Relaxed structures from a DFT study of Ru(dmbd)(CO)2 adsorbed on Ru(0001)

They can include metastable forms and reference structures, such as a clean host or a free molecule. Learned potentials proposed many of the starting structures, and made any amorphous part.

A slab (C8H10O2Ru101), relaxed in rev-vdW-DF2 with the first 50 atoms held:
121
Lattice="13.5531 0 0 -6.7765 11.7373 0 0 0 25" pbc="T T F"
Ru 0 1.565 6
Ru 2.711 1.565 6
Ru 5.421 1.565 6
Ru 8.132 1.565 6
Ru 10.842 1.565 6
Ru -1.355 3.912 6
Ru 1.355 3.912 6
Ru 4.066 3.912 6
Ru 6.777 3.912 6
Ru 9.487 3.912 6
Ru -2.711 6.26 6
Ru 0 6.26 6
Ru 2.711 6.26 6
Ru 5.421 6.26 6
Ru 8.132 6.26 6
Ru -4.066 8.607 6
Ru -1.355 8.607 6
Ru 1.355 8.607 6
Ru 4.066 8.607 6
Ru 6.776 8.607 6
Ru -5.421 10.955 6
Ru -2.711 10.955 6
Ru 0 10.955 6
Ru 2.711 10.955 6
Ru 5.421 10.955 6
Ru 1.355 0.782 8.138
Ru 4.066 0.782 8.138
Ru 6.777 0.782 8.138
Ru 9.487 0.782 8.138
Ru 12.198 0.782 8.138
Ru 0 3.13 8.138
Ru 2.711 3.13 8.138
Ru 5.421 3.13 8.138
Ru 8.132 3.13 8.138
Ru 10.843 3.13 8.138
Ru -1.355 5.477 8.138
Ru 1.355 5.477 8.138
Ru 4.066 5.477 8.138
Ru 6.777 5.477 8.138
Ru 9.487 5.477 8.138
Ru -2.711 7.825 8.138
Ru 0 7.825 8.138
Ru 2.711 7.825 8.138
Ru 5.421 7.825 8.138
Ru 8.132 7.825 8.138
Ru -4.066 10.172 8.138
Ru -1.355 10.172 8.138
Ru 1.355 10.172 8.138
Ru 4.066 10.172 8.138
Ru 6.777 10.172 8.138
Ru 10.82 1.562 10.235
Ru 0.003 1.572 10.254
Ru 2.711 1.56 10.293
Ru 5.416 1.565 10.278
Ru 8.133 1.567 10.264
Ru -1.364 3.909 10.279
Ru 1.353 3.913 10.28
Ru 4.061 3.914 10.279
Ru 6.773 3.914 10.28
Ru 9.486 3.915 10.276
Ru -2.714 6.263 10.268
Ru -0.003 6.266 10.284
Ru 2.711 6.263 10.275
Ru 5.421 6.26 10.275
Ru 8.132 6.262 10.285
Ru -4.065 8.613 10.28
Ru -1.356 8.61 10.277
Ru 1.355 8.609 10.277
Ru 4.062 8.603 10.275
Ru 6.779 8.606 10.281
Ru 5.422 10.941 10.261
Ru -5.418 10.959 10.278
Ru -2.71 10.956 10.276
Ru -0.002 10.956 10.275
Ru 2.712 10.962 10.274
Ru 12.199 0.745 12.342
Ru 4.085 0.781 12.344
Ru 6.776 0.785 12.338
Ru 2.724 3.146 12.34
Ru 5.425 3.127 12.342
Ru 8.099 3.135 12.339
Ru 0.025 3.175 12.331
Ru -1.333 5.509 12.337
Ru 1.355 5.48 12.339
Ru 4.062 5.48 12.342
Ru 6.776 5.477 12.341
Ru 9.467 5.502 12.339
Ru -2.713 7.831 12.343
Ru 0.002 7.831 12.343
Ru 2.714 7.831 12.34
Ru 5.418 7.831 12.343
Ru 8.132 7.827 12.344
Ru 6.783 10.131 12.327
Ru -4.057 10.163 12.343
Ru -1.351 10.175 12.345
Ru 1.357 10.186 12.34
Ru 4.065 10.152 12.34
Ru 1.372 0.79 12.382
Ru 9.471 0.767 12.376
Ru 10.824 3.162 12.426
C 12.947 1.015 14.185
C 10.904 3.471 14.463
O 0.518 0.893 14.64
Ru 11.017 1.464 14.574
O 10.866 4.402 15.2
H 1.518 10.883 15.222
H 8.201 1.524 15.349
H 3.038 9.99 15.489
C 9.177 1.586 15.836
C 2.382 10.772 15.894
H 5.116 10.17 15.998
C 9.85 0.353 16.092
C 11.224 0.44 16.52
H 9.313 2.462 16.472
C 11.755 1.759 16.645
C 5.292 10.955 16.747
H 6.359 11.213 16.734
H -0.719 1.858 16.777
H 2.001 10.42 16.869
H 11.17 2.576 17.065
H 5.062 10.529 17.738

A slab (C8H10O2Ru101), relaxed in rev-vdW-DF2 with the first 50 atoms held:
121
Lattice="13.5531 0 0 -6.7765 11.7373 0 0 0 25" pbc="T T F"
Ru 0 1.565 6
Ru 2.711 1.565 6
Ru 5.421 1.565 6
Ru 8.132 1.565 6
Ru 10.842 1.565 6
Ru -1.355 3.912 6
Ru 1.355 3.912 6
Ru 4.066 3.912 6
Ru 6.777 3.912 6
Ru 9.487 3.912 6
Ru -2.711 6.26 6
Ru 0 6.26 6
Ru 2.711 6.26 6
Ru 5.421 6.26 6
Ru 8.132 6.26 6
Ru -4.066 8.607 6
Ru -1.355 8.607 6
Ru 1.355 8.607 6
Ru 4.066 8.607 6
Ru 6.776 8.607 6
Ru -5.421 10.955 6
Ru -2.711 10.955 6
Ru 0 10.955 6
Ru 2.711 10.955 6
Ru 5.421 10.955 6
Ru 1.355 0.782 8.138
Ru 4.066 0.782 8.138
Ru 6.777 0.782 8.138
Ru 9.487 0.782 8.138
Ru 12.198 0.782 8.138
Ru 0 3.13 8.138
Ru 2.711 3.13 8.138
Ru 5.421 3.13 8.138
Ru 8.132 3.13 8.138
Ru 10.843 3.13 8.138
Ru -1.355 5.477 8.138
Ru 1.355 5.477 8.138
Ru 4.066 5.477 8.138
Ru 6.777 5.477 8.138
Ru 9.487 5.477 8.138
Ru -2.711 7.825 8.138
Ru 0 7.825 8.138
Ru 2.711 7.825 8.138
Ru 5.421 7.825 8.138
Ru 8.132 7.825 8.138
Ru -4.066 10.172 8.138
Ru -1.355 10.172 8.138
Ru 1.355 10.172 8.138
Ru 4.066 10.172 8.138
Ru 6.777 10.172 8.138
Ru 1.353 3.913 10.249
Ru -0.001 1.567 10.278
Ru 2.709 1.563 10.275
Ru 5.421 1.564 10.271
Ru 8.134 1.571 10.279
Ru 10.842 1.571 10.268
Ru -1.35 3.919 10.281
Ru 4.061 3.896 10.257
Ru 6.781 3.911 10.27
Ru 9.485 3.913 10.275
Ru -2.706 6.263 10.278
Ru 0.009 6.255 10.282
Ru 2.713 6.25 10.266
Ru 5.418 6.261 10.281
Ru 8.131 6.262 10.275
Ru -4.068 8.603 10.28
Ru -1.369 8.612 10.278
Ru 1.335 8.62 10.259
Ru 4.077 8.617 10.256
Ru 6.768 8.604 10.278
Ru -5.421 10.953 10.28
Ru -2.71 10.958 10.278
Ru -0.003 10.958 10.273
Ru 2.714 10.96 10.282
Ru 5.421 10.961 10.284
Ru 1.357 0.785 12.34
Ru 4.071 0.785 12.339
Ru 6.778 0.786 12.341
Ru 9.481 0.802 12.335
Ru 12.211 0.821 12.335
Ru 0.006 3.134 12.339
Ru 2.7 3.124 12.334
Ru 5.427 3.127 12.329
Ru 8.131 3.128 12.343
Ru 10.844 3.135 12.343
Ru 4.136 5.4 12.343
Ru -1.376 5.454 12.341
Ru 6.792 5.478 12.347
Ru 9.496 5.479 12.342
Ru -2.738 7.832 12.339
Ru 8.124 7.819 12.344
Ru -4.064 10.169 12.34
Ru -1.363 10.192 12.338
Ru 1.327 10.22 12.323
Ru 6.808 10.195 12.338
Ru 1.418 5.486 12.438
Ru -0.044 7.839 12.37
Ru 5.441 7.775 12.443
Ru 2.694 7.856 12.353
Ru 4.082 10.22 12.372
C 4.044 8.418 13.91
C 1.391 6.875 14.005
O 4.147 9.568 14.431
Ru 3.306 6.61 14.527
O 0.384 7.402 14.52
H 3.947 3.759 15.11
H 1.659 3.556 15.604
C 4.012 4.739 15.586
H 5.019 5.02 15.901
H 0.687 4.954 16.122
C 2.85 5.236 16.23
C 1.609 4.39 16.317
C 4.065 7.337 16.447
H 5.056 6.887 16.541
H 4.042 8.412 16.632
C 2.874 6.601 16.701
H 0.733 6.87 17.013
H 1.715 8.34 17.193
H 1.534 3.965 17.333
C 1.697 7.255 17.362
H 1.758 7.087 18.451

A slab (C8H10O2Ru101), relaxed in rev-vdW-DF2 with the first 50 atoms held:
121
Lattice="13.5531 0 0 -6.7765 11.7373 0 0 0 25" pbc="T T F"
Ru 0 1.565 6
Ru 2.711 1.565 6
Ru 5.421 1.565 6
Ru 8.132 1.565 6
Ru 10.842 1.565 6
Ru -1.355 3.912 6
Ru 1.355 3.912 6
Ru 4.066 3.912 6
Ru 6.777 3.912 6
Ru 9.487 3.912 6
Ru -2.711 6.26 6
Ru 0 6.26 6
Ru 2.711 6.26 6
Ru 5.421 6.26 6
Ru 8.132 6.26 6
Ru -4.066 8.607 6
Ru -1.355 8.607 6
Ru 1.355 8.607 6
Ru 4.066 8.607 6
Ru 6.776 8.607 6
Ru -5.421 10.955 6
Ru -2.711 10.955 6
Ru 0 10.955 6
Ru 2.711 10.955 6
Ru 5.421 10.955 6
Ru 1.355 0.782 8.138
Ru 4.066 0.782 8.138
Ru 6.777 0.782 8.138
Ru 9.487 0.782 8.138
Ru 12.198 0.782 8.138
Ru 0 3.13 8.138
Ru 2.711 3.13 8.138
Ru 5.421 3.13 8.138
Ru 8.132 3.13 8.138
Ru 10.843 3.13 8.138
Ru -1.355 5.477 8.138
Ru 1.355 5.477 8.138
Ru 4.066 5.477 8.138
Ru 6.777 5.477 8.138
Ru 9.487 5.477 8.138
Ru -2.711 7.825 8.138
Ru 0 7.825 8.138
Ru 2.711 7.825 8.138
Ru 5.421 7.825 8.138
Ru 8.132 7.825 8.138
Ru -4.066 10.172 8.138
Ru -1.355 10.172 8.138
Ru 1.355 10.172 8.138
Ru 4.066 10.172 8.138
Ru 6.777 10.172 8.138
Ru 0.005 1.564 10.28
Ru 2.696 1.575 10.256
Ru 5.438 1.577 10.259
Ru 8.142 1.569 10.279
Ru 10.843 1.56 10.28
Ru -1.357 3.91 10.279
Ru 1.353 3.92 10.283
Ru 4.061 3.917 10.282
Ru 6.776 3.914 10.273
Ru 9.483 3.915 10.278
Ru -2.71 6.259 10.275
Ru 0.001 6.262 10.278
Ru 2.71 6.266 10.269
Ru 5.418 6.265 10.279
Ru 8.131 6.258 10.271
Ru -4.064 8.59 10.256
Ru -1.353 8.608 10.251
Ru 1.349 8.612 10.28
Ru 4.066 8.607 10.275
Ru 6.769 8.607 10.27
Ru -2.715 10.944 10.264
Ru -0.011 10.95 10.282
Ru -5.419 10.957 10.28
Ru 2.703 10.958 10.278
Ru 5.421 10.957 10.274
Ru 9.512 0.788 12.339
Ru 12.206 0.777 12.344
Ru 10.841 3.125 12.34
Ru -0.036 3.154 12.338
Ru 5.446 3.175 12.324
Ru 8.137 3.151 12.338
Ru -1.356 5.479 12.339
Ru 1.343 5.515 12.336
Ru 4.071 5.495 12.335
Ru 6.777 5.48 12.341
Ru 9.484 5.48 12.338
Ru -2.699 7.818 12.333
Ru -0.005 7.827 12.34
Ru 2.71 7.831 12.344
Ru 5.421 7.823 12.342
Ru 8.127 7.821 12.327
Ru -4.132 10.096 12.342
Ru 1.377 10.147 12.342
Ru 4.057 10.173 12.34
Ru 6.762 10.174 12.346
Ru 1.338 0.734 12.441
Ru 4.081 0.81 12.353
Ru 6.819 0.793 12.371
Ru 2.692 3.179 12.372
Ru -1.415 10.181 12.437
C 2.73 1.375 13.91
C -1.393 11.579 14.004
O 2.632 2.523 14.434
O 6.391 0.365 14.523
Ru -3.304 11.302 14.527
H -3.872 8.436 15.106
H -1.579 8.3 15.612
C -3.968 9.414 15.581
H -4.983 9.663 15.892
H -0.653 9.72 16.153
C -2.824 9.942 16.233
C -1.562 9.13 16.332
C 2.68 0.271 16.442
H -5.075 11.529 16.527
H 2.672 1.346 16.628
C -2.887 11.306 16.705
H -0.755 11.641 17.02
H 4.991 1.339 17.21
H -1.489 8.699 17.345
C 5.045 0.254 17.371
H 4.99 0.075 18.459

A slab (C8H10O2Ru101), relaxed in rev-vdW-DF2 with the first 50 atoms held:
121
Lattice="13.5531 0 0 -6.7765 11.7373 0 0 0 25" pbc="T T F"
Ru 0 1.565 6
Ru 2.711 1.565 6
Ru 5.421 1.565 6
Ru 8.132 1.565 6
Ru 10.842 1.565 6
Ru -1.355 3.912 6
Ru 1.355 3.912 6
Ru 4.066 3.912 6
Ru 6.777 3.912 6
Ru 9.487 3.912 6
Ru -2.711 6.26 6
Ru 0 6.26 6
Ru 2.711 6.26 6
Ru 5.421 6.26 6
Ru 8.132 6.26 6
Ru -4.066 8.607 6
Ru -1.355 8.607 6
Ru 1.355 8.607 6
Ru 4.066 8.607 6
Ru 6.776 8.607 6
Ru -5.421 10.955 6
Ru -2.711 10.955 6
Ru 0 10.955 6
Ru 2.711 10.955 6
Ru 5.421 10.955 6
Ru 1.355 0.782 8.138
Ru 4.066 0.782 8.138
Ru 6.777 0.782 8.138
Ru 9.487 0.782 8.138
Ru 12.198 0.782 8.138
Ru 0 3.13 8.138
Ru 2.711 3.13 8.138
Ru 5.421 3.13 8.138
Ru 8.132 3.13 8.138
Ru 10.843 3.13 8.138
Ru -1.355 5.477 8.138
Ru 1.355 5.477 8.138
Ru 4.066 5.477 8.138
Ru 6.777 5.477 8.138
Ru 9.487 5.477 8.138
Ru -2.711 7.825 8.138
Ru 0 7.825 8.138
Ru 2.711 7.825 8.138
Ru 5.421 7.825 8.138
Ru 8.132 7.825 8.138
Ru -4.066 10.172 8.138
Ru -1.355 10.172 8.138
Ru 1.355 10.172 8.138
Ru 4.066 10.172 8.138
Ru 6.777 10.172 8.138
Ru 2.722 10.948 10.239
Ru 0.001 1.567 10.28
Ru 2.709 1.566 10.276
Ru 5.418 1.566 10.28
Ru 8.133 1.56 10.269
Ru 10.838 1.566 10.286
Ru -1.359 3.914 10.286
Ru 1.353 3.912 10.276
Ru 4.062 3.915 10.275
Ru 6.778 3.916 10.283
Ru 9.487 3.913 10.269
Ru -2.714 6.263 10.277
Ru -0.003 6.26 10.284
Ru 2.71 6.256 10.28
Ru 5.422 6.257 10.274
Ru 8.131 6.262 10.276
Ru -4.069 8.608 10.277
Ru -1.355 8.607 10.272
Ru 1.351 8.605 10.275
Ru 4.064 8.606 10.261
Ru 6.78 8.606 10.27
Ru -5.418 10.956 10.275
Ru -2.712 10.952 10.285
Ru 0.008 10.957 10.268
Ru 5.418 10.957 10.266
Ru 1.349 0.779 12.341
Ru 4.059 0.787 12.34
Ru 6.733 0.813 12.331
Ru 12.222 0.781 12.345
Ru -0.002 3.131 12.343
Ru 2.711 3.131 12.342
Ru 5.417 3.133 12.34
Ru 8.107 3.156 12.337
Ru 10.861 3.154 12.339
Ru -1.355 5.482 12.344
Ru 1.353 5.478 12.343
Ru 4.066 5.484 12.34
Ru 6.773 5.482 12.344
Ru 9.487 5.481 12.34
Ru -2.713 7.824 12.341
Ru -0.011 7.803 12.337
Ru 2.719 7.807 12.341
Ru 5.428 7.829 12.332
Ru 8.128 7.827 12.344
Ru 4.118 10.141 12.335
Ru -4.075 10.173 12.344
Ru -1.384 10.18 12.343
Ru 6.775 10.169 12.335
Ru 9.489 0.827 12.441
Ru 1.328 10.154 12.417
C 0.913 10.399 14.415
C 9.391 1.158 14.457
Ru 2.879 10.857 14.508
O -0.046 10.349 15.118
O 9.292 2.068 15.211
H 3.009 7.988 15.162
H 4.597 8.886 15.319
C 3.512 8.921 15.438
H 5.338 10.68 15.632
H 11.643 0.695 15.907
C 4.54 11.39 15.863
C 2.889 9.705 16.456
H 1.237 8.349 16.703
C 3.425 11.015 16.681
C 1.725 9.174 17.237
H 0.97 9.935 17.463
H 8.503 0.235 17.644
H 9.972 1.232 17.554
C 9.6 0.212 17.691
H 2.103 8.774 18.193
H 3.105 11.615 18.705
